Relaxed crystal structures

BaTi5O11 (P21/c), relaxed in r2SCAN+U:
{"group": "P2_1/c", "cell": {"a": 7.554, "b": 14.104, "c": 9.965, "beta": 130.25}, "sites": [["Ba", "4e", 0.0359, 0.0819, 0.2363], ["Ti", "4e", 0.0253, 0.662, 0.6569], ["Ti", "4e", 0.2401, 0.1751, 0.6902], ["Ti", "4e", 0.2942, 0.6619, 0.0513], ["Ti", "4e", 0.4747, 0.5091, 0.7312], ["Ti", "4e", 0.4897, 0.1738, 0.0701], ["O", "4e", 0.0196, 0.6039, 0.8399], ["O", "4e", 0.0138, 0.7473, 0.0066], ["O", "4e", 0.2101, 0.5713, 0.6709], ["O", "4e", 0.2334, 0.2393, 0.8706], ["O", "4e", 0.2484, 0.0871, 0.0256], ["O", "4e", 0.2665, 0.7409, 0.8746], ["O", "4e", 0.2814, 0.0832, 0.5838], ["O", "4e", 0.2994, 0.591, 0.2285], ["O", "4e", 0.4799, 0.2411, 0.2425], ["O", "4e", 0.498, 0.0986, 0.9109], ["O", "4e", 0.5063, 0.5748, 0.1071]]}

BaTi6O13 (P-1), relaxed in r2SCAN+U:
{"group": "P-1", "cell": {"a": 7.489, "b": 7.542, "c": 9.9, "alpha": 72.5, "beta": 74.56, "gamma": 61.11}, "sites": [["Ba", "2i", 0.1759, 0.0313, 0.1301], ["Ti", "2i", 0.0902, 0.156, 0.503], ["Ti", "2i", 0.1799, 0.3721, 0.7514], ["Ti", "2i", 0.2571, 0.5059, 0.2786], ["Ti", "2i", 0.2899, 0.5437, 0.9804], ["Ti", "2i", 0.3696, 0.7247, 0.5012], ["Ti", "2i", 0.4224, 0.9179, 0.7669], ["O", "2i", 0.0469, 0.4154, 0.3742], ["O", "2i", 0.0633, 0.6754, 0.1404], ["O", "2i", 0.1014, 0.8744, 0.599], ["O", "2i", 0.1298, 0.5425, 0.872], ["O", "2i", 0.1911, 0.7117, 0.3768], ["O", "2i", 0.2234, 0.1521, 0.6399], ["O", "2i", 0.2405, 0.8293, 0.8898], ["O", "2i", 0.3316, 0.9907, 0.387], ["O", "2i", 0.3439, 0.2936, 0.1408], ["O", "2i", 0.373, 0.1313, 0.853], ["O", "2i", 0.382, 0.4462, 0.6091], ["O", "2i", 0.4442, 0.5837, 0.1166], ["O", "2i", 0.483, 0.2758, 0.3671]]}

BaTi2O5 (Pnma), relaxed in r2SCAN+U:
{"group": "Pnma", "cell": {"a": 10.302, "b": 3.924, "c": 10.933}, "sites": [["Ba", "4c", 0.0498, 0.25, 0.1754], ["Ti", "4c", 0.146, 0.25, 0.5925], ["Ti", "4c", 0.2678, 0.25, 0.8967], ["O", "4c", 0.1005, 0.25, 0.9244], ["O", "4c", 0.1984, 0.25, 0.4174], ["O", "4c", 0.2656, 0.25, 0.7193], ["O", "4c", 0.3271, 0.25, 0.0689], ["O", "4c", 0.4883, 0.25, 0.8496]]}

Ba4Ti11O26 (P1), relaxed in r2SCAN+U:
{"group": "P1", "cell": {"a": 7.796, "b": 7.855, "c": 9.948, "alpha": 76.23, "beta": 66.98, "gamma": 75.77}, "sites": [["Ba", "1a", 0, 0, 0], ["Ba", "1a", 0.2083, 0.2005, 0.4706], ["Ba", "1a", 0.4924, 0.9862, 0.9961], ["Ba", "1a", 0.7135, 0.206, 0.4581], ["Ti", "1a", 0.103, 0.3518, 0.1383], ["Ti", "1a", 0.1147, 0.8711, 0.3199], ["Ti", "1a", 0.2354, 0.4565, 0.806], ["Ti", "1a", 0.3652, 0.5855, 0.4662], ["Ti", "1a", 0.4563, 0.7784, 0.6849], ["Ti", "1a", 0.5761, 0.3546, 0.1327], ["Ti", "1a", 0.6132, 0.8747, 0.3282], ["Ti", "1a", 0.7188, 0.4565, 0.8042], ["Ti", "1a", 0.8368, 0.6159, 0.0129], ["Ti", "1a", 0.8629, 0.5859, 0.4674], ["Ti", "1a", 0.9627, 0.773, 0.677], ["O", "1a", 0.0687, 0.1189, 0.2497], ["O", "1a", 0.0952, 0.5738, 0.995], ["O", "1a", 0.0957, 0.6378, 0.4791], ["O", "1a", 0.2159, 0.2555, 0.9444], ["O", "1a", 0.2151, 0.8083, 0.1502], ["O", "1a", 0.2333, 0.7109, 0.6659], ["O", "1a", 0.3342, 0.3799, 0.6191], ["O", "1a", 0.3395, 0.3234, 0.1503], ["O", "1a", 0.3534, 0.9099, 0.8193], ["O", "1a", 0.3611, 0.8376, 0.3515], ["O", "1a", 0.4623, 0.4453, 0.3242], ["O", "1a", 0.4693, 0.5157, 0.7909], ["O", "1a", 0.4955, 0.9595, 0.5195], ["O", "1a", 0.6026, 0.6218, 0.4702], ["O", "1a", 0.6219, 0.1047, 0.2336], ["O", "1a", 0.6119, 0.5729, 0.9952], ["O", "1a", 0.7016, 0.2541, 0.9411], ["O", "1a", 0.7276, 0.7702, 0.1492], ["O", "1a", 0.7325, 0.7105, 0.6681], ["O", "1a", 0.8315, 0.3817, 0.1326], ["O", "1a", 0.844, 0.3781, 0.6198], ["O", "1a", 0.8565, 0.8303, 0.3559], ["O", "1a", 0.8565, 0.8423, 0.8581], ["O", "1a", 0.9621, 0.5108, 0.8093], ["O", "1a", 0.9792, 0.4518, 0.3233], ["O", "1a", 0.9765, 0.9723, 0.5463]]}

Ba2Ti3O8 (C2/m), relaxed in r2SCAN+U:
{"group": "C2/m", "cell": {"a": 12.451, "b": 6.195, "c": 5.191, "beta": 109.74}, "sites": [["Ba", "4i", 0.278, 0, 0.827], ["Ti", "2a", 0, 0, 0], ["Ti", "4h", 0, 0.2637, 0.5], ["O", "4i", 0.0898, 0, 0.3961], ["O", "4i", 0.4025, 0, 0.5191], ["O", "8j", 0.0882, 0.2157, 0.8803]]}

Ba2Ti3O8 (C2/c), relaxed in r2SCAN+U:
{"group": "C2/c", "cell": {"a": 12.273, "b": 6.719, "c": 10.236, "beta": 111.93}, "sites": [["Ba", "8f", 0.2171, 0.0002, 0.3294], ["Ti", "4e", 0, 0.4716, 0.25], ["Ti", "8f", 0.0205, 0.2161, 0.4958], ["O", "8f", 0.0746, 0.3045, 0.681], ["O", "8f", 0.0962, 0.2937, 0.1793], ["O", "8f", 0.102, 0.0129, 0.9977], ["O", "8f", 0.1113, 0.4024, 0.4344]]}
